Relaxed structures from a DFT study of these cases:
- NaTaO3 (Pnma)
- perovskite NaTaO3; stress-free
- ilmenite-type NaTaO3; stress-free
- 4H hexagonal NaTaO3; stress-free
- defect-pyrochlore NaTaO3; stress-free

They can include metastable forms, forms that only their symmetry keeps from distorting, and reference structures, such as a clean host or a free molecule. Many lattices were held, and may come from another functional. Learned potentials proposed many of the starting structures, and made any amorphous part.

A crystal, started in the perovskite structure (NaTaO3), loosely relaxed in PBEsol with the lattice free:
{"group": "Cc", "cell": {"a": 9.521, "b": 5.497, "c": 5.537, "beta": 124.97}, "sites": [["Na", "4a", 0.2472, 0.2499, 0.5145], ["O", "4a", 0.02, 0.4672, 0.4904], ["O", "4a", 0.2402, 0.1877, 0.9908], ["O", "4a", 0.4577, 0.4697, 0.4912], ["Ta", "4a", 0.4932, 0.25, 0.2526]]}

A crystal, started in the perovskite structure (NaTaO3), relaxed in PBEsol with the lattice free:
{"group": "Pnma", "cell": {"a": 5.529, "b": 7.787, "c": 5.47}, "sites": [["Na", "4c", 0.0224, 0.75, 0.9963], ["O", "4c", 0.0123, 0.25, 0.5656], ["O", "8d", 0.2144, 0.0335, 0.2136], ["Ta", "4b", 0, 0, 0.5]]}

A crystal, started in the perovskite structure (NaTaO3), relaxed in r2SCAN+rVV10 with the lattice free:
{"group": "Pnma", "cell": {"a": 5.506, "b": 7.741, "c": 5.428}, "sites": [["Na", "4c", 0.0299, 0.75, 0.9945], ["O", "4c", 0.016, 0.25, 0.5739], ["O", "8d", 0.2103, 0.0379, 0.209], ["Ta", "4b", 0, 0, 0.5]]}

A crystal, started in the perovskite structure (NaTaO3), relaxed in LDA with the lattice free:
{"group": "Pnma", "cell": {"a": 5.48, "b": 7.698, "c": 5.396}, "sites": [["Na", "4c", 0.03, 0.75, 0.9941], ["O", "4c", 0.0169, 0.25, 0.5757], ["O", "8d", 0.21, 0.039, 0.2087], ["Ta", "4b", 0, 0, 0.5]]}

A crystal, started in the ilmenite structure (NaTaO3), relaxed in PBEsol with the lattice free:
{"group": "R-3", "cell": {"a": 5.335, "c": 15.713}, "sites": [["Na", "6c", 0, 0, 0.3594], ["O", "18f", 0.0118, 0.6126, 0.4285], ["Ta", "6c", 0, 0, 0.1529]]}

A crystal, started in the ilmenite structure (NaTaO3), loosely relaxed in r2SCAN+rVV10 with the lattice free:
{"group": "R-3", "cell": {"a": 5.322, "c": 15.41}, "sites": [["Na", "6c", 0, 0, 0.359], ["O", "18f", 0.0123, 0.6158, 0.4274], ["Ta", "6c", 0, 0, 0.1519]]}

A crystal, started in the ilmenite structure (NaTaO3), loosely relaxed in LDA with the lattice free:
{"group": "R-3", "cell": {"a": 5.292, "c": 15.287}, "sites": [["Na", "6c", 0, 0, 0.3592], ["O", "18f", 0.0135, 0.6159, 0.4272], ["Ta", "6c", 0, 0, 0.1519]]}

A crystal, started in the hexagonal perovskite structure (NaTaO3), relaxed in PBEsol with the lattice free:
{"group": "Cc", "cell": {"a": 5.631, "b": 9.801, "c": 9.627, "beta": 90.07}, "sites": [["Na", "4a", 0.4962, 0.1644, 0.2494], ["Na", "4a", 0.4997, 0.4924, 0.3835], ["O", "4a", 0.0913, 0.1916, 0.2746], ["O", "4a", 0.1596, 0.4471, 0.2567], ["O", "4a", 0.2406, 0.1468, 0.7586], ["O", "4a", 0.2822, 0.2752, 0.0201], ["O", "4a", 0.2881, 0.3007, 0.5186], ["O", "4a", 0.4193, 0.0111, 0.4962], ["Ta", "4a", 0.0044, 0.3267, 0.4084], ["Ta", "4a", 0.4888, 0.1607, 0.6164]]}

A crystal, started in the hexagonal perovskite structure (NaTaO3), loosely relaxed in r2SCAN+rVV10 with the lattice free:
{"group": "Cc", "cell": {"a": 5.557, "b": 9.707, "c": 9.607, "beta": 90.02}, "sites": [["Na", "4a", 0.4936, 0.1645, 0.2538], ["Na", "4a", 0.495, 0.4936, 0.1116], ["O", "4a", 0.0901, 0.1905, 0.2285], ["O", "4a", 0.1559, 0.449, 0.2415], ["O", "4a", 0.2331, 0.1469, 0.7404], ["O", "4a", 0.2849, 0.2879, 0.4827], ["O", "4a", 0.2901, 0.302, 0.9828], ["O", "4a", 0.4013, 0.0054, 0.9997], ["Ta", "4a", 0.0004, 0.3239, 0.0924], ["Ta", "4a", 0.4837, 0.1576, 0.8842]]}

A crystal, started in the hexagonal perovskite structure (NaTaO3), loosely relaxed in LDA with the lattice free:
{"group": "Cc", "cell": {"a": 5.555, "b": 9.652, "c": 9.555, "beta": 90.36}, "sites": [["Na", "4a", 0.0002, 0.007, 0.8807], ["Na", "4a", 0.4945, 0.1647, 0.2489], ["O", "4a", 0.0952, 0.1918, 0.2757], ["O", "4a", 0.1578, 0.4501, 0.2564], ["O", "4a", 0.2376, 0.1488, 0.7587], ["O", "4a", 0.287, 0.2759, 0.0228], ["O", "4a", 0.2933, 0.3072, 0.5195], ["O", "4a", 0.4117, 0.0139, 0.4934], ["Ta", "4a", 0.0048, 0.3288, 0.4095], ["Ta", "4a", 0.4883, 0.1625, 0.6167]]}

A crystal, started in the pyrochlore structure (NaTaO3), loosely relaxed in PBEsol with the lattice free:
{"group": "Fd-3m", "origin": 2, "cell": {"a": 10.408}, "sites": [["Na", "16d", 0, 0, 0.5], ["O", "48f", 0.0694, 0.375, 0.375], ["Ta", "16c", 0, 0, 0]]}

A crystal, started in the pyrochlore structure (NaTaO3), loosely relaxed in r2SCAN+rVV10 with the lattice free:
{"group": "Fd-3m", "origin": 2, "cell": {"a": 10.378}, "sites": [["Na", "16d", 0, 0, 0.5], ["O", "48f", 0.0702, 0.375, 0.375], ["Ta", "16c", 0, 0, 0]]}

A crystal, started in the pyrochlore structure (NaTaO3), loosely relaxed in LDA with the lattice free:
{"group": "Fd-3m", "origin": 2, "cell": {"a": 10.326}, "sites": [["Na", "16d", 0, 0, 0.5], ["O", "48f", 0.0702, 0.375, 0.375], ["Ta", "16c", 0, 0, 0]]}
